Relaxed structures from a DFT study of AlCp adsorbed on Al/Rh-terminated RhAl(110)

They can include metastable forms and reference structures, such as a clean host or a free molecule. Learned potentials proposed many of the starting structures, and made any amorphous part.

A slab (Al33C5H5Rh32), relaxed in rev-vdW-DF2 with the first 32 atoms held:
75
Lattice="10.3569 0 0 -3.4523 9.7646 0 0 0 25" pbc="T T F"
Rh 0.863 1.221 6
Al 3.452 1.221 6
Rh 6.042 1.221 6
Al 8.631 1.221 6
Al 0 3.662 6
Rh 2.589 3.662 6
Al 5.178 3.662 6
Rh 7.768 3.662 6
Rh -0.863 6.103 6
Al 1.726 6.103 6
Rh 4.315 6.103 6
Al 6.905 6.103 6
Al -1.726 8.544 6
Rh 0.863 8.544 6
Al 3.452 8.544 6
Rh 6.042 8.544 6
Al 0 0 8.114
Rh 2.589 0 8.114
Al 5.178 0 8.114
Rh 7.768 0 8.114
Rh -0.863 2.441 8.114
Al 1.726 2.441 8.114
Rh 4.315 2.441 8.114
Al 6.905 2.441 8.114
Al -1.726 4.882 8.114
Rh 0.863 4.882 8.114
Al 3.452 4.882 8.114
Rh 6.042 4.882 8.114
Rh -2.589 7.324 8.114
Al 0 7.324 8.114
Rh 2.589 7.324 8.114
Al 5.179 7.324 8.114
Rh 0.859 1.225 10.185
Al 3.452 1.22 10.245
Rh 6.046 1.216 10.185
Rh 2.578 3.667 10.192
Al 5.185 3.657 10.246
Rh 7.773 3.659 10.185
Rh -0.854 6.094 10.192
Rh 4.306 6.112 10.192
Al 6.905 6.103 10.245
Al -1.732 8.548 10.246
Rh 0.875 8.539 10.192
Rh 6.036 8.547 10.185
Al 8.631 1.221 10.255
Al -0.006 3.653 10.255
Al 1.726 6.103 10.256
Al 3.459 8.553 10.255
Rh 2.583 0.016 12.248
Rh 4.322 2.425 12.248
Rh 6.059 4.881 12.248
Rh 7.75 7.324 12.248
Rh -0.86 2.445 12.267
Rh 0.883 4.911 12.317
Rh 2.569 7.294 12.318
Rh 4.313 9.761 12.267
Al 6.902 2.443 12.44
Al 3.507 4.843 12.377
Al -0.055 7.362 12.377
Al -3.45 9.763 12.44
Al 1.728 2.453 12.46
Al -1.715 4.887 12.46
Al 5.167 7.318 12.459
Al 1.725 9.752 12.459
Al 1.727 6.104 14.316
H 0.64 4.062 16.146
H 3.317 4.437 16.169
C 1.15 5.02 16.204
C 2.561 5.218 16.208
C 0.526 6.299 16.21
H -0.545 6.489 16.171
C 2.808 6.622 16.224
H 3.783 7.099 16.188
C 1.55 7.289 16.224
H 1.4 8.366 16.192

A slab (Al33C5H5Rh32), relaxed in rev-vdW-DF2 with the first 32 atoms held:
75
Lattice="10.3569 0 0 -3.4523 9.7646 0 0 0 25" pbc="T T F"
Rh 0.863 1.221 6
Al 3.452 1.221 6
Rh 6.042 1.221 6
Al 8.631 1.221 6
Al 0 3.662 6
Rh 2.589 3.662 6
Al 5.178 3.662 6
Rh 7.768 3.662 6
Rh -0.863 6.103 6
Al 1.726 6.103 6
Rh 4.315 6.103 6
Al 6.905 6.103 6
Al -1.726 8.544 6
Rh 0.863 8.544 6
Al 3.452 8.544 6
Rh 6.042 8.544 6
Al 0 0 8.114
Rh 2.589 0 8.114
Al 5.178 0 8.114
Rh 7.768 0 8.114
Rh -0.863 2.441 8.114
Al 1.726 2.441 8.114
Rh 4.315 2.441 8.114
Al 6.905 2.441 8.114
Al -1.726 4.882 8.114
Rh 0.863 4.882 8.114
Al 3.452 4.882 8.114
Rh 6.042 4.882 8.114
Rh -2.589 7.324 8.114
Al 0 7.324 8.114
Rh 2.589 7.324 8.114
Al 5.179 7.324 8.114
Rh 0.868 1.216 10.185
Rh 6.037 1.225 10.185
Al 8.631 1.22 10.245
Al 0.006 3.657 10.246
Rh 2.595 3.659 10.185
Rh 7.757 3.667 10.192
Rh -0.872 6.112 10.192
Al 1.726 6.103 10.245
Rh 4.324 6.094 10.192
Rh 0.858 8.547 10.185
Al 3.446 8.548 10.246
Rh 6.053 8.539 10.192
Al 3.452 1.22 10.255
Al 5.172 3.653 10.255
Al 6.905 6.103 10.256
Al -1.72 8.553 10.255
Rh 7.761 0.016 12.248
Rh -0.856 2.425 12.248
Rh 0.881 4.881 12.248
Rh 2.572 7.324 12.248
Rh 4.318 2.445 12.267
Rh 6.062 4.911 12.316
Rh 7.747 7.294 12.318
Rh -0.865 9.761 12.267
Al 1.724 2.443 12.44
Al -1.671 4.843 12.377
Al 5.123 7.362 12.377
Al 1.729 9.763 12.44
Al 6.906 2.453 12.46
Al 3.463 4.887 12.46
Al -0.011 7.318 12.459
Al 6.904 9.752 12.459
Al 6.906 6.104 14.316
H 5.745 4.1 16.142
H 8.433 4.375 16.166
C 6.29 5.038 16.202
C 7.707 5.184 16.206
C 5.713 6.34 16.209
H 4.651 6.569 16.17
C 8.005 6.578 16.224
H -1.359 7.019 16.189
C 6.774 7.292 16.225
H 6.663 8.373 16.194

A slab (Al33C5H5Rh32), relaxed in rev-vdW-DF2 with the first 32 atoms held:
75
Lattice="10.3569 0 0 -3.4523 9.7646 0 0 0 25" pbc="T T F"
Rh 0.863 1.221 6
Al 3.452 1.221 6
Rh 6.042 1.221 6
Al 8.631 1.221 6
Al 0 3.662 6
Rh 2.589 3.662 6
Al 5.178 3.662 6
Rh 7.768 3.662 6
Rh -0.863 6.103 6
Al 1.726 6.103 6
Rh 4.315 6.103 6
Al 6.905 6.103 6
Al -1.726 8.544 6
Rh 0.863 8.544 6
Al 3.452 8.544 6
Rh 6.042 8.544 6
Al 0 0 8.114
Rh 2.589 0 8.114
Al 5.178 0 8.114
Rh 7.768 0 8.114
Rh -0.863 2.441 8.114
Al 1.726 2.441 8.114
Rh 4.315 2.441 8.114
Al 6.905 2.441 8.114
Al -1.726 4.882 8.114
Rh 0.863 4.882 8.114
Al 3.452 4.882 8.114
Rh 6.042 4.882 8.114
Rh -2.589 7.324 8.114
Al 0 7.324 8.114
Rh 2.589 7.324 8.114
Al 5.179 7.324 8.114
Rh 0.872 1.212 10.192
Rh 6.033 1.23 10.192
Al 8.631 1.221 10.245
Al -0.006 3.666 10.246
Rh 2.6 3.657 10.192
Rh 7.762 3.665 10.185
Rh -0.867 6.107 10.185
Al 1.726 6.103 10.245
Rh 4.32 6.099 10.185
Rh 0.852 8.549 10.192
Al 3.458 8.54 10.246
Rh 6.047 8.541 10.185
Al 3.452 1.221 10.256
Al 5.185 3.671 10.255
Al 6.904 6.103 10.255
Al -1.732 8.535 10.255
Rh 9.477 2.442 12.248
Rh 0.857 4.899 12.248
Rh 2.596 7.308 12.248
Rh 4.333 9.764 12.248
Rh 2.61 0.029 12.318
Rh 4.295 2.413 12.317
Rh 6.039 4.879 12.267
Rh -2.587 7.327 12.267
Al 1.671 2.48 12.377
Al -1.724 4.881 12.44
Al 5.176 7.325 12.44
Al 1.781 9.726 12.377
Al 0.011 0.005 12.459
Al 6.894 2.436 12.46
Al 3.451 4.87 12.46
Al 0.001 7.336 12.459
Al 3.449 1.22 14.316
H 4.938 2.991 16.145
C 3.366 0.028 16.225
H 5.584 0.367 16.175
H 1.224 0.687 16.188
C 4.578 0.778 16.211
C 2.279 0.947 16.222
C 4.238 2.162 16.204
C 2.817 2.266 16.206
H 2.244 3.19 16.164
H -0.167 8.709 16.192

A slab (Al33C5H5Rh32), relaxed in rev-vdW-DF2 with the first 32 atoms held:
75
Lattice="10.3569 0 0 -3.4523 9.7646 0 0 0 25" pbc="T T F"
Rh 0.863 1.221 6
Al 3.452 1.221 6
Rh 6.042 1.221 6
Al 8.631 1.221 6
Al 0 3.662 6
Rh 2.589 3.662 6
Al 5.178 3.662 6
Rh 7.768 3.662 6
Rh -0.863 6.103 6
Al 1.726 6.103 6
Rh 4.315 6.103 6
Al 6.905 6.103 6
Al -1.726 8.544 6
Rh 0.863 8.544 6
Al 3.452 8.544 6
Rh 6.042 8.544 6
Al 0 0 8.114
Rh 2.589 0 8.114
Al 5.178 0 8.114
Rh 7.768 0 8.114
Rh -0.863 2.441 8.114
Al 1.726 2.441 8.114
Rh 4.315 2.441 8.114
Al 6.905 2.441 8.114
Al -1.726 4.882 8.114
Rh 0.863 4.882 8.114
Al 3.452 4.882 8.114
Rh 6.042 4.882 8.114
Rh -2.589 7.324 8.114
Al 0 7.324 8.114
Rh 2.589 7.324 8.114
Al 5.179 7.324 8.114
Rh 0.858 1.223 10.185
Al 3.446 1.225 10.246
Rh 6.053 1.216 10.192
Rh 2.585 3.666 10.185
Al 5.178 3.662 10.245
Rh 7.772 3.658 10.185
Rh -0.858 6.1 10.185
Rh 4.304 6.108 10.192
Al 6.911 6.099 10.246
Al -1.726 8.544 10.245
Rh 0.872 8.535 10.192
Rh 6.033 8.553 10.192
Al 8.637 1.229 10.255
Al 0 3.662 10.255
Al 1.72 6.094 10.255
Al 3.452 8.544 10.256
Rh 2.572 0.001 12.248
Rh 4.309 2.457 12.248
Rh 6.048 4.866 12.248
Rh -2.572 7.322 12.248
Rh 9.491 2.438 12.267
Rh 0.866 4.886 12.267
Rh 2.61 7.352 12.318
Rh 4.295 9.736 12.317
Al 5.123 0.039 12.376
Al 1.728 2.439 12.44
Al 8.628 4.884 12.44
Al 5.233 7.285 12.377
Al 6.903 2.429 12.46
Al 3.454 4.895 12.459
Al 0.011 7.328 12.459
Al 6.894 9.759 12.46
Al 3.448 8.544 14.316
H 8.431 0.509 16.149
H 5.744 0.781 16.161
H 3.215 6.274 16.191
C 3.327 7.355 16.225
H 5.553 7.633 16.18
H 1.203 8.073 16.182
C 4.558 8.072 16.213
C 2.265 8.303 16.218
C 4.256 9.464 16.206
C 2.839 9.607 16.205
